Relaxed structures from a DFT study of these cases:
- Ag in place of one Al atom in the top plane of the Al/Sc-terminated Al3Sc(111) surface
- Ag in place of one Al atom 2.5 Å below the Al/Sc-terminated Al3Sc(111) surface
- Ag in place of one Al atom 4.9 Å below the Al/Sc-terminated Al3Sc(111) surface

They can include metastable forms, forms that only their symmetry keeps from distorting, and reference structures, such as a clean host or a free molecule. Many lattices were held, and may come from another functional. Learned potentials proposed many of the starting structures, and made any amorphous part.

A slab (54 Al and 18 Sc atoms), relaxed in rev-vdW-DF2 with the first 24 atoms held:
72
Lattice="10.0212 0 0 -5.0106 8.6786 0 0 0 25.3" pbc="T T F"
Sc 3.34 0 5.5
Al 8.351 0 5.5
Al 0.835 1.446 5.5
Al 5.846 1.446 5.5
Sc -1.67 2.893 5.5
Al 3.34 2.893 5.5
Al 0.835 4.339 5.5
Al 5.846 4.339 5.5
Al -1.67 5.786 5.5
Sc 3.34 5.786 5.5
Al -4.176 7.232 5.5
Al 0.835 7.232 5.5
Al 1.67 0 7.862
Sc 6.681 0 7.862
Al -0.835 1.446 7.862
Al 4.176 1.446 7.862
Sc 1.67 2.893 7.862
Al 6.681 2.893 7.862
Al -0.835 4.339 7.862
Al 4.175 4.339 7.862
Sc -3.34 5.786 7.862
Al 1.67 5.786 7.862
Al -0.835 7.232 7.862
Al 4.175 7.232 7.862
Sc 0 0.001 10.236
Al 5.016 0 10.243
Al 7.516 1.447 10.239
Al 2.503 1.452 10.242
Al 0.006 2.893 10.243
Sc 5.011 2.894 10.236
Al -2.508 4.345 10.242
Al 2.506 4.34 10.239
Sc 0 5.787 10.236
Al 5.016 5.786 10.243
Al -2.505 7.233 10.24
Al 2.503 7.237 10.242
Sc 3.341 0.002 12.62
Al 8.351 0.001 12.609
Al 0.831 1.44 12.616
Al 5.845 1.447 12.61
Sc -1.669 2.895 12.62
Al 3.34 2.893 12.609
Al 0.834 4.34 12.61
Al 5.842 4.333 12.616
Al -1.67 5.786 12.609
Sc 3.341 5.788 12.62
Al -4.176 7.233 12.61
Al 0.831 7.226 12.616
Sc 6.68 0.001 14.95
Sc 1.67 2.894 14.95
Sc -3.341 5.786 14.95
Al 1.698 -0.001 15.019
Al 4.162 1.426 15.026
Al 9.17 1.472 15.019
Al 6.709 2.892 15.019
Al -0.848 4.319 15.026
Al 4.16 4.364 15.019
Al 1.698 5.785 15.019
Al 4.163 7.211 15.026
Al -0.851 7.257 15.019
Sc 0.001 0.005 17.297
Sc 5.012 2.898 17.297
Sc 0.001 5.79 17.297
Al 4.993 0.005 17.496
Al 2.516 1.435 17.497
Al 7.528 1.47 17.537
Al -0.017 2.898 17.497
Al -2.494 4.328 17.497
Al 2.517 4.362 17.537
Al 4.993 5.791 17.496
Al 2.517 7.221 17.497
Al -2.494 7.255 17.537

A slab (1 Ag, 53 Al and 18 Sc atoms), relaxed in rev-vdW-DF2 with the first 24 atoms held:
72
Lattice="10.0212 0 0 -5.0106 8.6786 0 0 0 25.3" pbc="T T F"
Sc 3.34 0 5.5
Al 8.351 0 5.5
Al 0.835 1.446 5.5
Al 5.846 1.446 5.5
Sc -1.67 2.893 5.5
Al 3.34 2.893 5.5
Al 0.835 4.339 5.5
Al 5.846 4.339 5.5
Al -1.67 5.786 5.5
Sc 3.34 5.786 5.5
Al -4.176 7.232 5.5
Al 0.835 7.232 5.5
Al 1.67 0 7.862
Sc 6.681 0 7.862
Al -0.835 1.446 7.862
Al 4.176 1.446 7.862
Sc 1.67 2.893 7.862
Al 6.681 2.893 7.862
Al -0.835 4.339 7.862
Al 4.175 4.339 7.862
Sc -3.34 5.786 7.862
Al 1.67 5.786 7.862
Al -0.835 7.232 7.862
Al 4.175 7.232 7.862
Sc 0 0.001 10.238
Al 5.015 0.002 10.241
Al 7.518 1.449 10.239
Al 2.503 1.453 10.24
Al 0.006 2.892 10.243
Sc 5.012 2.893 10.238
Al -2.509 4.344 10.243
Al 2.506 4.34 10.238
Sc 0.001 5.787 10.239
Al 5.017 5.787 10.24
Al -2.505 7.233 10.238
Al 2.505 7.237 10.241
Sc 3.342 0.005 12.621
Al 8.354 0 12.605
Al 0.838 1.441 12.615
Al 5.844 1.449 12.605
Sc -1.669 2.895 12.629
Al 3.343 2.897 12.607
Al 0.84 4.337 12.604
Al 5.84 4.339 12.615
Al -1.675 5.789 12.604
Sc 3.344 5.79 12.621
Al -4.173 7.237 12.607
Al 0.829 7.221 12.615
Sc 6.681 0.001 14.946
Al 1.713 0.004 15.027
Al 4.165 1.441 15.024
Al -0.822 1.463 15.01
Sc 1.676 2.9 14.954
Al 6.689 2.912 15.01
Al -0.839 4.332 15.011
Al 4.158 4.378 15.027
Sc -3.337 5.795 14.954
Al 1.698 5.783 15.01
Al 4.176 7.221 15.023
Al -0.852 7.255 15.009
Ag 7.536 1.481 17.312
Sc 4.976 2.917 17.332
Sc -0.002 5.783 17.292
Sc -4.972 8.66 17.332
Al 2.532 7.177 17.424
Al -0.062 8.673 17.425
Al 2.507 1.436 17.505
Al -0.003 2.906 17.483
Al -2.493 4.344 17.482
Al 2.498 4.363 17.542
Al 5 5.782 17.504
Al -2.481 7.238 17.542

A slab (1 Ag, 53 Al and 18 Sc atoms), relaxed in rev-vdW-DF2 with the first 24 atoms held:
72
Lattice="10.0212 0 0 -5.0106 8.6786 0 0 0 25.3" pbc="T T F"
Sc 3.34 0 5.5
Al 8.351 0 5.5
Al 0.835 1.446 5.5
Al 5.846 1.446 5.5
Sc -1.67 2.893 5.5
Al 3.34 2.893 5.5
Al 0.835 4.339 5.5
Al 5.846 4.339 5.5
Al -1.67 5.786 5.5
Sc 3.34 5.786 5.5
Al -4.176 7.232 5.5
Al 0.835 7.232 5.5
Al 1.67 0 7.862
Sc 6.681 0 7.862
Al -0.835 1.446 7.862
Al 4.176 1.446 7.862
Sc 1.67 2.893 7.862
Al 6.681 2.893 7.862
Al -0.835 4.339 7.862
Al 4.175 4.339 7.862
Sc -3.34 5.786 7.862
Al 1.67 5.786 7.862
Al -0.835 7.232 7.862
Al 4.175 7.232 7.862
Sc 0.003 0.005 10.242
Al 2.508 1.449 10.24
Al 7.512 1.439 10.225
Al 0.009 2.893 10.237
Sc 5.014 2.897 10.242
Al -2.509 4.346 10.237
Al 2.505 4.339 10.243
Sc -0.002 5.781 10.246
Al 5.012 5.789 10.24
Al -2.505 7.231 10.243
Al 2.503 7.233 10.242
Al 0.002 8.677 10.242
Al 5.845 1.44 12.606
Al 0.832 1.455 12.624
Al 3.348 2.894 12.607
Sc 8.338 2.87 12.566
Al 0.822 4.338 12.636
Al 5.855 4.34 12.624
Al -1.664 5.774 12.636
Sc 3.339 5.787 12.626
Al -4.178 7.239 12.607
Al 0.835 7.232 12.621
Sc -1.668 8.677 12.626
Al 3.336 8.674 12.606
Al 1.702 0.003 15.014
Sc 6.69 0.015 14.951
Al 4.184 1.414 15.022
Al -0.842 1.502 15.009
Sc 1.721 2.867 14.971
Al 6.734 2.914 15.008
Ag -0.829 4.349 15.028
Al 4.163 4.368 15.014
Sc 6.634 5.816 14.971
Al 4.144 7.222 15.022
Al 1.687 5.777 15.051
Al -0.85 7.242 15.051
Sc 0.005 0.017 17.285
Sc 5.024 2.905 17.285
Sc 0.019 5.817 17.417
Al 5.009 0.021 17.52
Al 2.533 1.436 17.496
Al 7.527 1.464 17.526
Al -0.009 2.913 17.488
Al -2.48 4.34 17.487
Al 2.526 4.374 17.527
Al 4.989 5.805 17.497
Al 2.525 7.241 17.521
Al -2.484 7.266 17.526

A slab (1 Ag, 53 Al and 18 Sc atoms), relaxed in rev-vdW-DF2 with the first 24 atoms held:
72
Lattice="10.0212 0 0 -5.0106 8.6786 0 0 0 25.3" pbc="T T F"
Sc 3.34 0 5.5
Al 8.351 0 5.5
Al 0.835 1.446 5.5
Al 5.846 1.446 5.5
Sc -1.67 2.893 5.5
Al 3.34 2.893 5.5
Al 0.835 4.339 5.5
Al 5.846 4.339 5.5
Al -1.67 5.786 5.5
Sc 3.34 5.786 5.5
Al -4.176 7.232 5.5
Al 0.835 7.232 5.5
Al 1.67 0 7.862
Sc 6.681 0 7.862
Al -0.835 1.446 7.862
Al 4.176 1.446 7.862
Sc 1.67 2.893 7.862
Al 6.681 2.893 7.862
Al -0.835 4.339 7.862
Al 4.175 4.339 7.862
Sc -3.34 5.786 7.862
Al 1.67 5.786 7.862
Al -0.835 7.232 7.862
Al 4.175 7.232 7.862
Sc 0.001 0.001 10.24
Al 2.503 1.448 10.241
Al 7.514 1.453 10.245
Al 0.006 2.895 10.237
Sc 4.997 2.87 10.195
Al 2.512 4.341 10.245
Sc 0.001 5.787 10.24
Al -2.505 7.232 10.242
Al 2.505 7.238 10.237
Al 0.003 8.678 10.241
Al 7.501 4.34 10.261
Al 5.019 5.773 10.261
Sc 3.345 0.008 12.623
Al 8.359 0.005 12.609
Al 0.852 1.434 12.615
Al 5.849 1.484 12.602
Sc -1.617 2.869 12.621
Al 3.371 2.915 12.602
Al 0.835 4.349 12.609
Ag 5.855 4.354 12.627
Al -1.688 5.775 12.628
Sc 3.293 5.82 12.621
Al 0.816 7.241 12.616
Al 5.844 7.212 12.628
Sc 6.684 0.006 14.946
Sc 1.674 2.899 14.946
Al 1.702 0.015 15.02
Al 4.162 1.424 15.032
Al -0.846 1.475 15.023
Al 6.709 2.907 14.999
Al -0.852 4.319 15.02
Al 4.174 4.371 14.999
Sc -3.319 5.824 15.046
Al 1.7 5.79 15.023
Al 4.166 7.208 15.02
Al -0.838 7.267 15.02
Sc 0.003 0.001 17.299
Sc 5.015 2.901 17.293
Sc -0.001 5.789 17.298
Al 5.009 0.011 17.514
Al 2.516 1.45 17.514
Al 7.529 1.467 17.535
Al -0.013 2.896 17.511
Al -2.482 4.307 17.501
Al 2.517 4.36 17.535
Al 4.972 5.789 17.501
Al 2.514 7.223 17.511
Al -2.473 7.288 17.535
